Relaxed structures: P63/mmc Mg(10-10) on Cmcm ScGe(111)

7 cells of Mg(10-10) on 4 of ScGe(111), with [1-21-1] along [1-10]; the film is strained by +0.6% and −1.1% in the plane and +0.3% along its normal. The learned potential PET-MAD placed the film on the substrate, for up to three pairs of terminations. DFT then relaxed up to 6 Å on each side of the interface, with the rest of the substrate held and the rest of the film rigid, and the same atoms of each slab alone.

The interface (Ge40Mg70Sc40), relaxed in r2SCAN+rVV10:
150
Lattice="-10.8334 0 0 2.45 -10.5818 0 0 0 38.4" pbc="T T F"
Ge -3.933 -9.016 6.646
Ge 1.484 -9.016 6.646
Ge -7.866 -3.725 6.646
Ge -2.45 -3.725 6.646
Sc -8.108 -6.443 6.958
Sc -2.691 -6.443 6.958
Sc -6.625 -1.152 6.958
Sc -1.208 -1.152 6.958
Ge -5.419 -7.103 7.411
Ge -0.003 -7.103 7.411
Ge -9.353 -1.812 7.411
Ge -3.936 -1.812 7.411
Sc -6.717 -9.575 7.464
Sc -1.3 -9.575 7.464
Sc -5.233 -4.284 7.464
Sc 0.183 -4.284 7.464
Ge -9.272 -6.257 9.404
Ge -3.855 -6.257 9.404
Ge -7.789 -0.966 9.404
Ge -2.372 -0.966 9.404
Sc -4.132 -9.019 9.486
Sc 1.284 -9.019 9.486
Sc -8.066 -3.728 9.486
Sc -2.649 -3.728 9.486
Sc -6.688 -6.966 10.073
Sc -1.271 -6.966 10.073
Sc -5.204 -1.675 10.073
Sc 0.212 -1.675 10.073
Ge -6.998 -9.726 10.205
Ge -1.581 -9.726 10.205
Ge -5.514 -4.435 10.205
Ge -0.098 -4.435 10.205
Ge -5.32 -8.887 12.003
Ge 0.097 -8.887 12.003
Ge -9.253 -3.596 12.003
Ge -3.837 -3.596 12.003
Sc -4.14 -6.364 12.127
Sc 1.277 -6.364 12.127
Sc -8.073 -1.073 12.127
Sc -2.657 -1.073 12.127
Sc -8.177 -9.605 12.727
Sc -2.76 -9.605 12.727
Sc -6.694 -4.314 12.727
Sc -1.277 -4.314 12.727
Ge -6.997 -7.082 12.851
Ge -1.58 -7.082 12.851
Ge -5.513 -1.791 12.851
Ge -0.097 -1.791 12.851
Ge -5.325 -6.228 14.63
Ge -3.821 -0.932 14.65
Ge 0.089 -6.233 14.66
Ge -9.24 -0.947 14.673
Sc -5.619 -8.997 14.784
Sc -0.221 -8.991 14.794
Sc -9.558 -3.698 14.771
Sc -4.14 -3.693 14.765
Ge -8.459 -9.71 15.436
Sc -8.197 -6.947 15.408
Sc -2.782 -6.929 15.371
Ge -6.992 -4.417 15.427
Sc -6.685 -1.643 15.366
Sc -1.269 -1.642 15.438
Ge -3.04 -9.689 15.489
Ge -1.585 -4.407 15.452
Ge -5.324 -3.535 17.324
Ge 0.119 -3.535 17.31
Ge -6.811 -8.822 17.359
Sc -5.67 -6.293 17.351
Sc -0.272 -6.29 17.429
Sc -4.054 -1.022 17.391
Ge -1.442 -8.845 17.478
Sc -9.5 -1.018 17.499
Sc 1.209 -9.426 17.81
Sc -8.104 -4.218 17.868
Sc -2.715 -4.14 17.901
Sc -4.213 -9.506 17.987
Ge -6.866 -1.655 18.134
Ge -3.096 -6.933 18.154
Ge -8.531 -6.88 18.291
Ge -1.474 -1.591 18.366
Mg -7.648 -8.833 20.03
Mg 0.224 -4.193 19.962
Mg -0.115 -10.361 20.245
Mg -5.036 -7.326 20.198
Mg -5.192 -4.229 20.158
Mg -5.256 -1.146 20.281
Mg -2.321 -5.795 20.408
Mg -7.99 -2.585 20.373
Mg 0.414 -7.385 20.543
Mg -2.54 -8.759 20.787
Mg -7.773 -5.709 20.755
Mg -2.565 -2.763 20.817
Mg 0.181 -1.135 20.756
Mg -5.293 -10.26 21.042
Mg 1.498 -9.494 22.735
Mg -6.598 -7.981 22.813
Mg -3.876 -6.47 22.863
Mg -1.088 -4.918 22.886
Mg -9.28 -3.448 22.859
Mg -6.491 -1.956 22.894
Mg -3.775 -0.43 22.879
Mg -1.166 -7.968 23.565
Mg -9.266 -6.489 23.592
Mg -6.547 -4.965 23.649
Mg -1.11 -1.9 23.624
Mg -3.941 -9.484 23.729
Mg -3.824 -3.465 23.666
Mg -9.183 -0.427 23.69
Mg 0.088 -10.255 25.544
Mg -8 -8.743 25.544
Mg -5.255 -7.232 25.544
Mg -2.51 -5.72 25.544
Mg 0.236 -4.208 25.544
Mg -7.852 -2.697 25.544
Mg -5.107 -1.185 25.544
Mg -5.329 -10.255 26.454
Mg -2.583 -8.743 26.454
Mg 0.162 -7.232 26.454
Mg -7.926 -5.72 26.454
Mg -5.181 -4.208 26.454
Mg -2.436 -2.697 26.454
Mg -10.524 -1.185 26.454
Mg 1.46 -9.5 28.306
Mg -6.628 -7.988 28.306
Mg -3.882 -6.476 28.306
Mg -1.137 -4.965 28.306
Mg -9.225 -3.453 28.306
Mg -6.48 -1.941 28.306
Mg -3.735 -0.429 28.306
Mg -3.956 -9.502 29.163
Mg -1.211 -7.99 29.163
Mg -9.299 -6.479 29.163
Mg -6.554 -4.967 29.163
Mg -3.809 -3.455 29.163
Mg -1.063 -1.943 29.163
Mg -9.151 -0.432 29.163
Mg 0.088 -10.261 31.088
Mg -8 -8.749 31.088
Mg -5.255 -7.238 31.088
Mg -2.509 -5.726 31.088
Mg 0.236 -4.214 31.088
Mg -7.852 -2.703 31.088
Mg -5.107 -1.191 31.088
Mg -5.328 -10.261 31.856
Mg -2.582 -8.749 31.856
Mg 0.163 -7.237 31.856
Mg -7.925 -5.725 31.856
Mg -5.18 -4.214 31.856
Mg -2.435 -2.702 31.856
Mg -10.523 -1.19 31.856

The strained slab of P63/mmc Mg(10-10) alone (Mg70), relaxed in r2SCAN+rVV10:
70
Lattice="-10.8334 0 0 2.45 -10.5818 0 0 0 25.6" pbc="T T F"
Mg 0.093 -10.258 6.947
Mg -7.995 -8.746 6.947
Mg -5.25 -7.234 6.947
Mg -2.504 -5.723 6.947
Mg 0.241 -4.211 6.947
Mg -7.847 -2.699 6.947
Mg -5.102 -1.188 6.947
Mg -5.324 -10.258 7.699
Mg -2.579 -8.746 7.699
Mg 0.167 -7.234 7.699
Mg -7.921 -5.723 7.699
Mg -5.176 -4.211 7.699
Mg -2.431 -2.699 7.699
Mg -10.519 -1.188 7.699
Mg 1.465 -9.501 9.662
Mg -6.623 -7.989 9.662
Mg -3.878 -6.477 9.662
Mg -1.133 -4.966 9.662
Mg -9.221 -3.454 9.662
Mg -6.476 -1.942 9.662
Mg -3.73 -0.431 9.662
Mg -3.952 -9.5 10.5
Mg -1.207 -7.989 10.5
Mg -9.295 -6.477 10.5
Mg -6.55 -4.965 10.5
Mg -3.804 -3.454 10.5
Mg -1.059 -1.942 10.5
Mg -9.147 -0.43 10.5
Mg 0.091 -10.256 12.345
Mg -7.997 -8.745 12.345
Mg -5.252 -7.233 12.345
Mg -2.507 -5.721 12.345
Mg 0.239 -4.209 12.345
Mg -7.85 -2.698 12.345
Mg -5.104 -1.186 12.345
Mg -5.326 -10.256 13.254
Mg -2.58 -8.745 13.254
Mg 0.165 -7.233 13.254
Mg -7.923 -5.721 13.254
Mg -5.178 -4.209 13.254
Mg -2.433 -2.698 13.254
Mg -10.521 -1.186 13.254
Mg 1.464 -9.501 15.106
Mg -6.625 -7.989 15.106
Mg -3.879 -6.477 15.106
Mg -1.134 -4.966 15.106
Mg -9.222 -3.454 15.106
Mg -6.477 -1.942 15.106
Mg -3.732 -0.43 15.106
Mg -3.953 -9.503 15.963
Mg -1.208 -7.991 15.963
Mg -9.296 -6.48 15.963
Mg -6.551 -4.968 15.963
Mg -3.806 -3.456 15.963
Mg -1.06 -1.944 15.963
Mg -9.149 -0.433 15.963
Mg 0.091 -10.262 17.888
Mg -7.997 -8.75 17.888
Mg -5.252 -7.239 17.888
Mg -2.506 -5.727 17.888
Mg 0.239 -4.215 17.888
Mg -7.849 -2.704 17.888
Mg -5.104 -1.192 17.888
Mg -5.325 -10.262 18.657
Mg -2.579 -8.75 18.657
Mg 0.166 -7.238 18.657
Mg -7.922 -5.726 18.657
Mg -5.177 -4.215 18.657
Mg -2.432 -2.703 18.657
Mg -10.52 -1.191 18.657
